Relaxed structures: Im-3m K(110) on Fm-3m HfN(100)

5 cells of K(110) on 10 of HfN(100), with [1-1-3] along [010]; the film is strained by +2.9% and −0.5% in the plane and −1.5% along its normal. The learned potential PET-MAD placed the film on the substrate, for up to three pairs of terminations. DFT then relaxed up to 6 Å on each side of the interface, with the rest of the substrate held and the rest of the film rigid, and the same atoms of each slab alone.

The interface (Hf60K20N60), relaxed in r2SCAN+rVV10:
140
Lattice="-6.3839 6.3839 0 -9.5759 -6.3839 0 0 0 40.32" pbc="T T F"
N -12.761 -3.192 7.356
N -9.569 -3.192 7.356
N -6.377 -3.192 7.356
N -15.953 0 7.356
N -12.761 0 7.356
N -9.569 0 7.356
N -6.377 0 7.356
N -3.185 0 7.356
N -9.569 3.192 7.356
N -6.377 3.192 7.356
Hf -11.167 -4.788 7.557
Hf -7.975 -4.788 7.557
Hf -14.359 -1.596 7.557
Hf -11.167 -1.596 7.557
Hf -7.975 -1.596 7.557
Hf -4.783 -1.596 7.557
Hf -11.167 1.596 7.557
Hf -7.975 1.596 7.557
Hf -4.783 1.596 7.557
Hf -7.975 4.788 7.557
N -11.168 -4.788 9.695
N -7.976 -4.788 9.695
Hf -9.574 -3.193 9.717
Hf -6.382 -3.193 9.717
N -14.36 -1.597 9.695
N -11.168 -1.597 9.695
N -7.976 -1.597 9.695
N -4.784 -1.597 9.695
Hf -12.766 -0.001 9.717
Hf -9.574 -0.001 9.717
Hf -6.382 -0.001 9.717
Hf -3.19 -0.001 9.717
N -11.168 1.595 9.695
N -7.976 1.595 9.695
N -4.784 1.595 9.695
Hf -9.574 3.191 9.717
Hf -6.382 3.191 9.717
Hf -3.19 3.191 9.717
N -7.976 4.787 9.695
Hf -6.382 6.383 9.717
Hf -7.98 -4.788 11.968
N -9.576 -3.192 11.968
N -6.384 -3.192 11.968
Hf -11.172 -1.596 11.968
Hf -7.98 -1.596 11.968
Hf -4.788 -1.596 11.968
N -12.768 0 11.968
N -9.576 0 11.968
N -6.384 0 11.968
N -3.192 0 11.968
N 0 0 11.968
Hf -11.172 1.596 11.968
Hf -7.98 1.596 11.968
Hf -4.788 1.596 11.968
Hf -1.596 1.596 11.968
N -9.576 3.192 11.968
N -6.384 3.192 11.968
N -3.192 3.192 11.968
Hf -7.98 4.788 11.968
Hf -4.788 4.788 11.968
N -7.98 -4.789 14.15
N -7.981 4.79 14.15
N -11.174 -1.597 14.153
N -7.978 -1.595 14.154
N -4.788 -1.598 14.151
N -11.173 1.599 14.151
N -7.982 1.595 14.154
N -4.787 1.597 14.153
N -1.596 1.596 14.15
N -4.789 4.789 14.15
Hf -9.571 -3.194 14.267
Hf -6.382 -3.195 14.263
Hf -12.772 0.005 14.264
Hf -9.58 0 14.27
Hf -6.38 0 14.27
Hf -3.189 -0.004 14.265
Hf 0 0 14.261
Hf -9.578 3.196 14.263
Hf -6.39 3.194 14.267
Hf -3.192 3.192 14.269
Hf -11.187 -4.77 16.416
Hf -7.987 -4.779 16.408
Hf -11.164 -1.599 16.435
Hf -7.995 -1.583 16.43
Hf -4.804 -1.574 16.412
Hf -11.158 1.575 16.411
Hf -7.966 1.584 16.43
Hf -4.798 1.6 16.435
Hf -7.974 4.78 16.408
Hf -4.774 4.77 16.416
N -6.38 -3.192 16.532
N -0.001 0 16.527
N -9.582 3.193 16.531
N -9.575 -3.194 16.576
N -12.773 0.001 16.55
N -9.574 0.002 16.585
N -6.387 -0.001 16.585
N -3.188 0 16.551
N -6.386 3.195 16.575
N -3.193 3.192 16.575
Hf -6.373 -3.205 18.627
Hf -0.001 0 18.621
Hf -9.589 3.206 18.627
N -7.981 -4.791 18.728
Hf -9.571 -3.209 18.697
N -14.366 -1.587 18.717
N -7.971 -1.607 18.748
N -4.791 -1.601 18.724
Hf -12.782 0.016 18.658
Hf -9.576 0.006 18.707
Hf -6.385 -0.005 18.707
Hf -3.179 -0.015 18.659
N -11.171 1.602 18.724
N -7.99 1.609 18.748
N -1.595 1.588 18.718
Hf -6.39 3.21 18.697
Hf -3.192 3.193 18.688
N -7.981 4.792 18.728
N -11.178 -1.593 18.771
N -4.783 1.595 18.771
K -11.427 -1.431 22.016
K -4.536 1.448 22.014
K -7.204 -2.221 22.139
K -8.751 2.242 22.14
K -9.581 -6.365 22.361
K -3.523 -1.258 25.635
K -12.447 1.279 25.636
K -10.549 -3.767 25.818
K -5.422 3.787 25.814
K -7.986 0.009 25.899
K -9.577 -6.371 29.49
K -7.023 -2.541 29.49
K -11.492 -1.264 29.49
K -4.469 1.289 29.49
K -8.938 2.566 29.49
K -10.533 -3.819 33.178
K -3.511 -1.266 33.178
K -7.979 0.011 33.178
K -12.448 1.288 33.178
K -5.426 3.842 33.178

The strained slab of Im-3m K(110) alone (K20), relaxed in r2SCAN+rVV10:
20
Lattice="-6.3839 6.3839 0 -9.5759 -6.3839 0 0 0 25.6" pbc="T T F"
K -7.34 -2.681 7.298
K -11.825 -1.377 7.301
K -0.323 -0.117 7.29
K -4.769 1.162 7.273
K -9.24 2.422 7.288
K -10.535 -3.814 10.969
K -3.504 -1.27 10.956
K -7.966 0.017 10.977
K -12.442 1.279 10.985
K -5.424 3.838 10.96
K -9.57 -6.364 14.64
K -7.016 -2.534 14.64
K -11.485 -1.257 14.64
K -4.463 1.297 14.64
K -8.931 2.573 14.64
K -10.526 -3.812 18.327
K -3.504 -1.258 18.327
K -7.972 0.018 18.327
K -12.441 1.295 18.327
K -5.419 3.849 18.327
